Relaxed structures: Fm-3m MgSe(100) on Fm-3m NaCl(100)

1 cell of MgSe(100) on 1 of NaCl(100), with [01-1] along [011]; the film is strained by +1.8% and +1.8% in the plane and −0.8% along its normal. The learned potential PET-MAD placed the film on the substrate, for up to three pairs of terminations. DFT then relaxed up to 6 Å on each side of the interface, with the rest of the substrate held and the rest of the film rigid, and the same atoms of each slab alone.

The interface (7 Cl, 7 Mg, 7 Na and 7 Se atoms), relaxed in r2SCAN+rVV10:
28
Lattice="3.9255 0 0 0 3.9255 0 0 0 50.4" pbc="T T F"
Cl 1.966 1.96 7.328
Na 0.003 3.925 7.434
Na 1.974 1.968 10.141
Cl 0.003 3.925 10.173
Na 0 0 12.94
Cl 1.963 1.963 12.94
Cl 0 0 15.715
Na 1.963 1.963 15.715
Na 0 0 18.491
Cl 1.963 1.963 18.491
Cl 0.012 0.005 21.266
Na 1.975 1.968 21.275
Na 0.027 0.01 24.016
Cl 1.99 1.973 24.087
Se 0.033 0.012 26.83
Mg 1.996 1.975 26.855
Mg 0.036 0.013 29.517
Se 1.998 1.976 29.538
Se 0.036 0.013 32.235
Mg 1.999 1.976 32.235
Mg 0.036 0.013 34.938
Se 1.999 1.976 34.938
Se 0.036 0.013 37.641
Mg 1.999 1.976 37.641
Se 1.998 1.973 40.305
Mg 0.041 0.016 40.402
Mg 2.001 1.975 42.913
Se 0.038 0.007 43.117

The strained slab of Fm-3m MgSe(100) alone (7 Mg and 7 Se atoms), relaxed in r2SCAN+rVV10:
14
Lattice="3.9255 0 0 0 3.9255 0 0 0 30.24" pbc="T T F"
Se 0.045 0.016 6.918
Mg 2.007 1.979 7.143
Mg 0.046 0.017 9.652
Se 2.008 1.98 9.74
Se 0.046 0.018 12.417
Mg 2.008 1.981 12.417
Mg 0.046 0.018 15.12
Se 2.008 1.981 15.12
Se 0.046 0.018 17.823
Mg 2.008 1.981 17.823
Se 2.008 1.977 20.487
Mg 0.051 0.02 20.584
Mg 2.011 1.98 23.095
Se 0.048 0.012 23.299
